Relaxed structures: Pnma PtSi(100) on Fm-3m ScAs(100)

8 cells of PtSi(100) on 11 of ScAs(100), with [012] along [01-2]; the film is strained by −0.1% and −3.7% in the plane and +2.4% along its normal. The learned potential PET-MAD placed the film on the substrate, for up to three pairs of terminations. DFT then relaxed up to 6 Å on each side of the interface, with the rest of the substrate held and the rest of the film rigid, and the same atoms of each slab alone.

The interface (55 As, 80 Pt, 55 Sc and 80 Si atoms), relaxed in r2SCAN+rVV10:
270
Lattice="3.868 11.6041 0 -11.6041 7.7361 0 0 0 40.32" pbc="T T F"
As -1.932 1.936 6.947
As -5.8 5.804 6.947
As -1.932 5.804 6.947
As 1.936 5.804 6.947
As -9.668 9.672 6.947
As -5.8 9.672 6.947
As -1.932 9.672 6.947
As 1.936 9.672 6.947
As -5.8 13.54 6.947
As -1.932 13.54 6.947
As -5.8 17.408 6.947
Sc -0.002 0.005 7.127
Sc -3.87 3.873 7.127
Sc -0.002 3.873 7.127
Sc -7.738 7.741 7.127
Sc -3.87 7.741 7.127
Sc -0.002 7.741 7.127
Sc -7.738 11.609 7.127
Sc -3.87 11.609 7.127
Sc -0.002 11.609 7.127
Sc -7.738 15.477 7.127
Sc -3.87 15.477 7.127
Sc -1.934 1.936 9.745
Sc -5.802 5.804 9.745
Sc -1.934 5.804 9.745
Sc 1.934 5.804 9.745
Sc -9.67 9.672 9.745
Sc -5.802 9.672 9.745
Sc -1.934 9.672 9.745
Sc 1.934 9.672 9.745
Sc -5.802 13.54 9.745
Sc -1.934 13.54 9.745
Sc -5.802 17.408 9.745
As -0.001 0.001 9.766
As -3.869 3.869 9.766
As -0.001 3.869 9.766
As -7.737 7.737 9.766
As -3.869 7.737 9.766
As -0.001 7.737 9.766
As -7.737 11.605 9.766
As -3.869 11.605 9.766
As -0.001 11.605 9.766
As -7.737 15.473 9.766
As -3.869 15.473 9.766
Sc 0 0 12.484
As -1.934 1.934 12.484
Sc -3.868 3.868 12.484
Sc 0 3.868 12.484
As -5.802 5.802 12.484
As -1.934 5.802 12.484
As 1.934 5.802 12.484
Sc -7.736 7.736 12.484
Sc -3.868 7.736 12.484
Sc 0 7.736 12.484
As -9.67 9.67 12.484
As -5.802 9.67 12.484
As -1.934 9.67 12.484
As 1.934 9.67 12.484
Sc -7.736 11.604 12.484
Sc -3.868 11.604 12.484
Sc 0 11.604 12.484
As -5.802 13.538 12.484
As -1.934 13.538 12.484
Sc -7.736 15.472 12.484
Sc -3.868 15.472 12.484
As -5.802 17.406 12.484
Sc -1.956 13.518 15.141
Sc -1.964 1.919 15.231
As -0.022 3.861 15.168
Sc -5.776 5.779 15.182
Sc -1.954 5.791 15.171
Sc 1.887 5.83 15.222
As -7.745 7.715 15.212
As -3.871 7.735 15.182
Sc -9.648 9.669 15.159
Sc -5.809 9.662 15.165
Sc -1.936 9.66 15.237
Sc 1.948 9.651 15.191
As 0.003 11.577 15.177
Sc -5.779 13.534 15.163
As -7.755 15.442 15.178
As -3.867 15.477 15.168
Sc -5.828 17.426 15.192
As 0 0.029 15.284
As -3.872 3.83 15.287
As -0.001 7.737 15.316
As -7.732 11.636 15.254
As -3.892 11.58 15.299
Sc 0.008 3.766 17.777
Sc -3.87 7.702 17.811
Sc -0.066 11.641 17.804
As -2.012 13.56 17.846
Sc -7.726 15.351 17.825
Sc -3.924 15.574 17.807
As -5.821 5.711 17.872
As -1.908 5.793 17.869
As -5.893 9.615 17.902
As -9.605 9.656 17.851
As 1.989 9.654 17.912
As -5.726 13.537 17.926
As -5.885 17.36 17.933
Sc -7.81 7.597 17.96
As -1.973 9.629 18.028
Sc -7.742 11.698 17.969
As -1.97 1.89 18.237
Sc -11.578 7.738 18.162
As 1.881 5.781 18.281
Sc -3.904 3.809 18.503
Sc -0.026 7.792 18.497
Sc -3.926 11.451 18.453
Si -2.812 6.205 20.041
Si -5.895 8.493 19.989
Si -8.461 17.047 20.018
Si -8.871 10.022 20.077
Si -2.397 13.246 20.096
Si -5.515 14.77 20.071
Si -0.229 4.335 20.286
Pt -5.177 6.274 20.276
Si 0.285 10.927 20.251
Pt -8.003 8.011 20.948
Pt -7.722 14.946 20.875
Pt -4.162 16.661 20.926
Pt 0.548 2.22 21.004
Pt 1.153 6.146 21.014
Pt -1.996 11.095 20.959
Pt -7.579 11.852 21.025
Pt -4.564 12.819 21.041
Pt 1.644 12.887 20.962
Pt -7.144 18.746 21.048
Pt -1.709 8.03 21.096
Pt -2.424 4.215 21.18
Pt 1.067 8.928 21.18
Pt -4.602 10.022 21.198
Pt -1.205 14.962 21.196
Si -3.995 7.824 21.833
Si -6.323 16.689 21.931
Si 2.334 10.857 22.045
Si -9.748 11.794 21.98
Si -0.531 12.814 21.989
Si -3.424 14.755 22.043
Si -0.992 6.04 22.088
Si -6.785 9.904 22.06
Si -7.015 6.469 22.727
Si -6.542 13.289 22.69
Si -1.212 2.61 22.827
Si -9.925 8.444 22.804
Si -0.779 9.42 22.845
Si 2.183 7.452 22.885
Si -4.114 4.622 22.974
Si -3.599 11.358 22.961
Pt -4.833 6.706 23.793
Pt -7.714 8.576 23.849
Pt -7.179 15.358 23.807
Pt 0.875 5.635 23.934
Pt -10.586 10.531 23.905
Pt -7.856 11.457 23.927
Pt -1.355 11.509 23.893
Pt 1.353 12.393 23.888
Pt -4.351 13.455 23.901
Pt -4.473 16.294 23.915
Pt -7.361 18.212 23.944
Pt -1.865 4.702 23.958
Pt -2.058 7.565 23.97
Pt -4.969 9.539 23.998
Pt 1.466 9.554 23.956
Pt -1.568 14.362 23.989
Si -0.321 0.955 24.875
Si -3.215 2.847 24.905
Si -6.146 4.871 24.863
Si -9.029 6.75 24.877
Si 0.147 7.699 24.899
Si -2.736 9.661 24.884
Si -5.673 11.617 24.886
Si -8.518 13.544 24.87
Si -0.103 4.324 25.726
Si -3.004 6.258 25.726
Si -5.905 8.192 25.726
Si -8.806 10.126 25.726
Si 0.381 11.093 25.726
Si -2.52 13.027 25.726
Si -5.421 14.961 25.726
Si -8.322 16.895 25.726
Pt 0.577 2.245 26.705
Pt -2.324 4.179 26.705
Pt -5.225 6.113 26.705
Pt -8.126 8.047 26.705
Pt 1.06 9.014 26.705
Pt -1.841 10.948 26.705
Pt -4.742 12.882 26.705
Pt -7.643 14.816 26.705
Pt 1.228 6.167 26.777
Pt -1.673 8.101 26.777
Pt -4.574 10.035 26.777
Pt -7.475 11.969 26.777
Pt 1.712 12.936 26.777
Pt -1.189 14.87 26.777
Pt -4.09 16.804 26.777
Pt -6.991 18.738 26.777
Si -0.995 6.021 27.755
Si -3.896 7.955 27.755
Si -6.797 9.889 27.755
Si 2.39 10.857 27.755
Si -9.698 11.823 27.755
Si -0.511 12.79 27.755
Si -3.412 14.725 27.755
Si -6.313 16.659 27.755
Si -1.257 2.603 28.635
Si -4.159 4.537 28.635
Si -7.059 6.471 28.635
Si 2.127 7.438 28.635
Si -9.96 8.405 28.635
Si -0.774 9.372 28.635
Si -3.675 11.306 28.635
Si -6.576 13.24 28.635
Pt -1.938 4.699 29.536
Pt -4.839 6.633 29.536
Pt -7.74 8.567 29.536
Pt 1.446 9.534 29.536
Pt -10.641 10.501 29.536
Pt -1.455 11.468 29.536
Pt -4.356 13.402 29.536
Pt -7.257 15.336 29.536
Pt 0.789 5.609 29.621
Pt -2.112 7.543 29.621
Pt -5.013 9.477 29.621
Pt -7.914 11.411 29.621
Pt 1.273 12.378 29.621
Pt -1.628 14.312 29.621
Pt -4.529 16.246 29.621
Pt -7.43 18.18 29.621
Si -0.369 0.933 30.683
Si -3.27 2.867 30.683
Si -6.171 4.801 30.683
Si -9.072 6.735 30.683
Si 0.114 7.702 30.683
Si -2.787 9.636 30.683
Si -5.688 11.57 30.683
Si -8.589 13.504 30.683
Si -0.09 4.343 31.523
Si -2.991 6.277 31.523
Si -5.892 8.211 31.523
Si -8.793 10.145 31.523
Si 0.393 11.112 31.523
Si -2.508 13.046 31.523
Si -5.409 14.98 31.523
Si -8.31 16.914 31.523
Pt 0.634 2.3 32.406
Pt -2.268 4.234 32.406
Pt -5.168 6.168 32.406
Pt -8.069 8.102 32.406
Pt 1.117 9.069 32.406
Pt -1.784 11.003 32.406
Pt -4.685 12.937 32.406
Pt -7.586 14.871 32.406
Pt 1.197 6.164 32.527
Pt -1.704 8.098 32.527
Pt -4.606 10.032 32.527
Pt -7.506 11.966 32.527
Pt 1.68 12.933 32.527
Pt -1.221 14.867 32.527
Pt -4.122 16.801 32.527
Pt -7.023 18.735 32.527
Si -1.01 6.016 33.395
Si -3.911 7.95 33.395
Si -6.812 9.884 33.395
Si 2.374 10.851 33.395
Si -9.713 11.818 33.395
Si -0.527 12.785 33.395
Si -3.428 14.719 33.395
Si -6.329 16.653 33.395

The strained slab of Pnma PtSi(100) alone (80 Pt and 80 Si atoms), relaxed in r2SCAN+rVV10:
160
Lattice="3.868 11.6041 0 -11.6041 7.7361 0 0 0 26.88" pbc="T T F"
Si -0.137 4.319 6.809
Si -3.031 6.263 6.804
Si -5.939 8.187 6.81
Si -8.834 10.131 6.805
Si 0.356 11.098 6.804
Si -2.551 13.021 6.812
Si -5.445 14.966 6.803
Si -8.353 16.889 6.813
Pt 0.562 2.236 7.664
Pt -2.351 4.177 7.663
Pt -5.24 6.104 7.664
Pt -8.153 8.045 7.663
Pt 1.038 9.012 7.665
Pt -1.852 10.938 7.667
Pt -4.764 12.88 7.665
Pt -7.653 14.806 7.668
Pt 1.096 6.082 7.869
Pt -1.805 8.017 7.87
Pt -4.706 9.95 7.869
Pt -7.608 11.885 7.87
Pt 1.584 12.856 7.867
Pt -1.321 14.783 7.866
Pt -4.218 16.723 7.867
Pt -7.123 18.651 7.866
Si -1.078 5.968 8.717
Si -3.981 7.903 8.719
Si -6.88 9.836 8.717
Si 2.308 10.807 8.72
Si -9.783 11.771 8.719
Si -0.59 12.74 8.722
Si -3.494 14.675 8.72
Si -6.392 16.608 8.722
Si -1.222 2.636 9.533
Si -4.123 4.57 9.533
Si -7.024 6.504 9.533
Si 2.162 7.469 9.53
Si -9.925 8.438 9.533
Si -0.739 9.405 9.533
Si -3.641 11.337 9.53
Si -6.541 13.273 9.533
Pt -1.897 4.715 10.618
Pt -4.798 6.649 10.619
Pt -7.699 8.583 10.618
Pt 1.488 9.549 10.616
Pt -10.6 10.517 10.62
Pt -1.415 11.483 10.618
Pt -4.314 13.417 10.616
Pt -7.217 15.351 10.618
Pt 0.842 5.628 10.715
Pt -2.057 7.563 10.716
Pt -4.96 9.496 10.715
Pt -7.859 11.431 10.716
Pt 1.326 12.397 10.714
Pt -1.575 14.331 10.713
Pt -4.476 16.265 10.714
Pt -7.377 18.199 10.713
Si -0.333 0.95 11.611
Si -3.235 2.885 11.611
Si -6.135 4.818 11.611
Si -9.037 6.753 11.611
Si 0.151 7.72 11.611
Si -2.751 9.654 11.611
Si -5.651 11.588 11.611
Si -8.553 13.522 11.611
Si -0.125 4.304 12.472
Si -3.026 6.238 12.472
Si -5.927 8.172 12.472
Si -8.828 10.106 12.472
Si 0.359 11.073 12.472
Si -2.542 13.007 12.472
Si -5.443 14.941 12.472
Si -8.344 16.875 12.472
Pt 0.555 2.225 13.451
Pt -2.346 4.159 13.451
Pt -5.247 6.093 13.451
Pt 1.206 6.147 13.523
Pt -8.148 8.027 13.451
Pt -1.695 8.081 13.523
Pt 1.038 8.994 13.451
Pt -4.596 10.015 13.523
Pt -1.863 10.928 13.451
Pt -7.497 11.949 13.523
Pt -4.764 12.862 13.451
Pt 1.69 12.916 13.523
Pt -7.665 14.796 13.451
Pt -1.211 14.85 13.523
Pt -4.112 16.784 13.523
Pt -7.013 18.718 13.523
Si -1.017 6.002 14.501
Si -3.918 7.935 14.501
Si -6.819 9.87 14.501
Si 2.368 10.836 14.501
Si -9.72 11.803 14.501
Si -0.533 12.77 14.501
Si -3.434 14.704 14.501
Si -6.335 16.639 14.501
Si -1.279 2.583 15.382
Si -4.181 4.517 15.382
Si -7.082 6.451 15.382
Si 2.105 7.418 15.382
Si -9.983 8.385 15.382
Si -0.796 9.352 15.382
Si -3.697 11.286 15.382
Si -6.598 13.22 15.382
Pt -1.96 4.679 16.282
Pt -4.861 6.613 16.282
Pt -7.762 8.547 16.282
Pt 1.424 9.514 16.282
Pt -10.663 10.481 16.282
Pt -1.477 11.448 16.282
Pt -4.378 13.382 16.282
Pt -7.279 15.316 16.282
Pt 0.767 5.589 16.368
Pt -2.134 7.523 16.368
Pt -5.035 9.457 16.368
Pt -7.936 11.391 16.368
Pt 1.251 12.358 16.368
Pt -1.65 14.292 16.368
Pt -4.551 16.226 16.368
Pt -7.452 18.16 16.368
Si -0.391 0.913 17.429
Si -3.292 2.847 17.429
Si -6.193 4.781 17.429
Si -9.094 6.715 17.429
Si 0.092 7.682 17.429
Si -2.809 9.616 17.429
Si -5.71 11.55 17.429
Si -8.611 13.484 17.429
Si -0.112 4.323 18.269
Si -3.013 6.257 18.269
Si -5.914 8.191 18.269
Si -8.815 10.125 18.269
Si 0.371 11.092 18.269
Si -2.53 13.026 18.269
Si -5.431 14.96 18.269
Si -8.332 16.894 18.269
Pt 0.612 2.28 19.152
Pt -2.289 4.214 19.152
Pt -5.191 6.148 19.152
Pt -8.091 8.082 19.152
Pt 1.095 9.049 19.152
Pt -1.806 10.983 19.152
Pt -4.707 12.917 19.152
Pt -7.608 14.851 19.152
Pt 1.175 6.144 19.273
Pt -1.726 8.078 19.273
Pt -4.628 10.012 19.273
Pt -7.529 11.946 19.273
Pt 1.658 12.913 19.273
Pt -1.243 14.847 19.273
Pt -4.144 16.781 19.273
Pt -7.045 18.715 19.273
Si -1.032 5.996 20.141
Si -3.933 7.93 20.141
Si -6.834 9.864 20.141
Si 2.352 10.831 20.141
Si -9.736 11.798 20.141
Si -0.549 12.765 20.141
Si -3.45 14.699 20.141
Si -6.351 16.633 20.141
